Relaxed crystal structures

Ba2ZnP2 (Ibam), relaxed in r2SCAN+rVV10:
{"group": "Ibam", "cell": {"a": 13.143, "b": 6.747, "c": 6.367}, "sites": [["Ba", "8j", 0.36, 0.1925, 0], ["Zn", "4a", 0, 0, 0.25], ["P", "8j", 0.1052, 0.1977, 0]]}

K2SiP2 (Ibam), relaxed in r2SCAN+rVV10:
{"group": "Ibam", "cell": {"a": 12.892, "b": 6.807, "c": 6.07}, "sites": [["K", "8j", 0.3537, 0.1603, 0], ["Si", "4a", 0, 0, 0.25], ["P", "8j", 0.0968, 0.1666, 0]]}

Ag2SiP2 (I-42d), relaxed in r2SCAN+rVV10:
{"group": "I-42d", "cell": {"a": 6.537, "c": 8.489}, "sites": [["Ag", "8d", 0.5516, 0.25, 0.125], ["Si", "4a", 0, 0, 0], ["P", "8d", 0.1705, 0.25, 0.125]]}

Li2SiP2 (I-42d), relaxed in r2SCAN+rVV10:
{"group": "I-42d", "cell": {"a": 6.182, "c": 9.064}, "sites": [["Li", "8d", 0.5908, 0.25, 0.125], ["Si", "4a", 0, 0, 0], ["P", "8d", 0.1929, 0.25, 0.125]]}

K2GeP2 (Ibam), relaxed in r2SCAN+rVV10:
{"group": "Ibam", "cell": {"a": 12.967, "b": 6.825, "c": 6.294}, "sites": [["K", "8j", 0.3548, 0.1622, 0], ["Ge", "4a", 0, 0, 0.25], ["P", "8j", 0.0999, 0.1715, 0]]}

Cs2SiP2 (Ibam), relaxed in r2SCAN+rVV10:
{"group": "Ibam", "cell": {"a": 14.143, "b": 7.419, "c": 6.167}, "sites": [["Cs", "8j", 0.3509, 0.1624, 0], ["Si", "4a", 0, 0, 0.25], ["P", "8j", 0.0874, 0.153, 0]]}

Li2SiP2 (Cc), relaxed in r2SCAN+rVV10:
{"group": "Cc", "cell": {"a": 9.1, "b": 8.733, "c": 6.185, "beta": 136.22}, "sites": [["Li", "4a", 0.345, 1.006, 0.45], ["Li", "4a", 0.499, 0.6711, 0.7389], ["Si", "4a", 0.7593, 0.8717, 0.5136], ["P", "4a", 0.1077, 0.8502, 0.9597], ["P", "4a", 0.6582, 0.9053, 0.059]]}

K2PdP2 (Cmcm), relaxed in r2SCAN+rVV10:
{"group": "Cmcm", "cell": {"a": 9.865, "b": 8.116, "c": 5.99}, "sites": [["K", "8g", 0.3022, 0.9302, 0.25], ["Pd", "4c", 0, 0.0505, 0.25], ["P", "8f", 0, 0.7711, 0.0697]]}

K2PdP2 (Cmcm), relaxed in r2SCAN+rVV10:
{"group": "Cmcm", "cell": {"a": 5.601, "b": 16.76, "c": 5.637}, "sites": [["K", "4c", 0, 0.2816, 0.25], ["K", "4c", 0, 0.5806, 0.25], ["Pd", "4c", 0, 0.014, 0.25], ["P", "8f", 0, 0.8814, 0.0558]]}

Li2GeP2 (Fdd2), relaxed in r2SCAN:
{"group": "Fdd2", "cell": {"a": 8.504, "b": 9.449, "c": 9.126}, "sites": [["Li", "16b", 0.0531, 0.15, 0], ["Ge", "8a", 0, 0, 0.3861], ["P", "16b", 0.0158, 0.2825, 0.7645]]}

Rb2SiP2 (Ibam), relaxed in r2SCAN+rVV10:
{"group": "Ibam", "cell": {"a": 13.442, "b": 7.092, "c": 6.12}, "sites": [["Rb", "8j", 0.3527, 0.1592, 0], ["Si", "4a", 0, 0, 0.25], ["P", "8j", 0.0927, 0.1593, 0]]}

K2SiP2 (Ibam), relaxed in r2SCAN:
{"group": "Ibam", "cell": {"a": 12.977, "b": 6.869, "c": 6.094}, "sites": [["K", "8j", 0.3539, 0.1618, 0], ["Si", "4a", 0, 0, 0.25], ["P", "8j", 0.0961, 0.1651, 0]]}
